Relaxed structures from a DFT study of Sc on Zr's site in ZrO2 (P21/c)

They can include metastable forms, forms that only their symmetry keeps from distorting, and reference structures, such as a clean host or a free molecule. Many lattices were held, and may come from another functional. Learned potentials proposed many of the starting structures, and made any amorphous part.

A supercell with the defect (96 O, 1 Sc and 47 Zr atoms, charge -1), relaxed in r2SCAN:
144
Lattice="-4.2917 -10.4497 -5.2508 4.2917 -10.4497 5.2508 -11.1685 5.2249 5.2802" pbc="T T T"
Zr -3.395 -10.234 -3.725
O -4.96 -9.101 -2.739
O -4.49 -11.789 -2.493
O -4.481 -6.561 -2.507
O -2.608 -14.771 -1.83
O -2.623 -9.554 -1.826
O -7.771 -9.547 -1.818
O -2.611 -4.33 -1.837
Zr -6.059 -10.671 -1.51
Zr -6.046 -5.439 -1.492
Zr -3.82 -13.285 -1.1
Zr -8.967 -8.056 -1.086
Zr -3.828 -8.043 -1.091
O -2.101 -17.386 -0.793
O -7.257 -12.161 -0.784
O -2.104 -12.164 -0.79
O -12.413 -6.94 -0.776
O -7.274 -6.926 -0.78
O -2.098 -6.947 -0.8
O -0.238 -19.629 -0.119
O -5.384 -14.401 -0.111
O -0.23 -14.404 -0.125
O -10.543 -9.177 -0.104
O -5.391 -9.185 -0.111
O -0.229 -9.188 -0.123
O -10.545 -3.954 -0.103
O -0.233 -3.958 -0.125
O -5.42 -3.931 -0.132
O -4.915 -11.724 0.133
O -10.077 -6.494 0.143
O -4.928 -6.507 0.11
O -3.043 -13.965 0.802
O -8.198 -8.735 0.811
O -3.049 -8.741 0.801
O -13.358 -3.513 0.824
O -8.209 -3.508 0.817
O -3.052 -3.497 0.793
Zr -1.338 -18.061 1.112
Zr -6.49 -12.847 1.115
Zr -1.331 -12.844 1.114
Zr -11.644 -7.618 1.128
Zr -6.469 -7.598 1.116
Zr -1.346 -7.603 1.118
Zr -11.643 -2.394 1.128
Zr -6.465 -2.423 1.124
Zr -1.366 -2.409 1.103
Zr -4.246 -15.457 1.531
Zr 0.907 -15.453 1.519
Zr -9.395 -10.226 1.534
Zr -4.248 -10.231 1.529
Zr 0.902 -10.23 1.525
Zr -9.401 -5.004 1.543
Zr 0.903 -5.007 1.523
Zr -4.25 0.22 1.53
Sc -4.235 -5.017 1.551
O -2.536 -16.574 1.841
O -2.537 -11.354 1.84
O -7.688 -11.35 1.846
O -7.7 -6.125 1.844
O -2.514 -6.134 1.846
O -7.684 -0.907 1.85
O -2.532 -0.884 1.835
O -12.847 -6.125 1.855
O -5.823 -14.338 2.517
O -0.661 -14.338 2.503
O -10.968 -9.108 2.525
O -5.82 -9.122 2.513
O -0.667 -9.106 2.512
O -10.979 -3.884 2.527
O -5.843 -3.879 2.539
O -0.656 -3.882 2.509
O -5.82 1.34 2.518
O -5.352 -17.017 2.762
O -10.499 -11.793 2.771
O -5.35 -11.797 2.761
O -0.198 -11.792 2.755
O -10.508 -6.567 2.772
O -5.368 -6.59 2.765
O -0.171 -6.564 2.756
O -10.502 -1.345 2.772
O -5.338 -1.339 2.759
O -8.633 -14.778 3.446
O -3.485 -14.778 3.434
O -8.631 -9.554 3.443
O -3.479 -9.552 3.431
O 1.675 -9.549 3.425
O -8.639 -4.332 3.446
O -3.469 -4.319 3.449
O -8.631 0.895 3.446
Zr -6.919 -15.895 3.749
Zr -6.917 -10.67 3.746
Zr -1.767 -10.676 3.744
Zr -6.899 -5.437 3.731
Zr -1.789 -5.444 3.72
Zr -6.916 -0.227 3.745
Zr -12.069 -10.668 3.756
Zr -12.081 -5.443 3.761
Zr -12.073 -0.223 3.759
Zr -4.675 -2.853 4.142
Zr -9.834 -13.284 4.173
Zr -4.673 -13.284 4.163
Zr 0.472 -13.303 4.175
Zr -9.825 -8.052 4.17
Zr -4.683 -8.056 4.152
Zr 0.472 -8.053 4.151
Zr -9.833 -2.838 4.174
Zr -9.836 2.391 4.172
O -8.12 -12.167 4.475
O -2.972 -12.16 4.47
O 2.187 -12.16 4.451
O -8.116 -6.937 4.475
O -2.97 -6.946 4.473
O -8.12 -1.717 4.478
O -6.249 -9.179 5.145
O -1.098 -9.177 5.139
O -6.25 -3.955 5.159
O -10.93 -11.722 5.399
O -5.782 -11.72 5.392
O -0.627 -11.714 5.384
O -10.931 -6.501 5.405
O -5.775 -6.494 5.393
O -0.629 -6.497 5.384
O -10.931 -1.272 5.402
O -5.781 -1.267 5.39
O -10.933 3.951 5.401
O -9.059 -8.735 6.07
O -3.91 -8.738 6.066
O 1.242 -8.73 6.055
O -9.064 -3.509 6.078
O -3.912 -3.509 6.068
O -9.063 1.713 6.072
Zr -7.348 -7.613 6.374
Zr -2.198 -7.617 6.368
Zr -7.346 -2.392 6.377
Zr -5.099 -10.235 6.793
Zr -5.111 -5.003 6.791
O -8.548 -11.349 7.103
O -8.549 -6.12 7.106
O -3.399 -6.123 7.099
O -8.545 -0.895 7.106
O -6.676 -9.109 7.776
O -6.68 -3.882 7.783
O -6.211 -6.566 8.021
Zr -7.783 -5.448 9.013
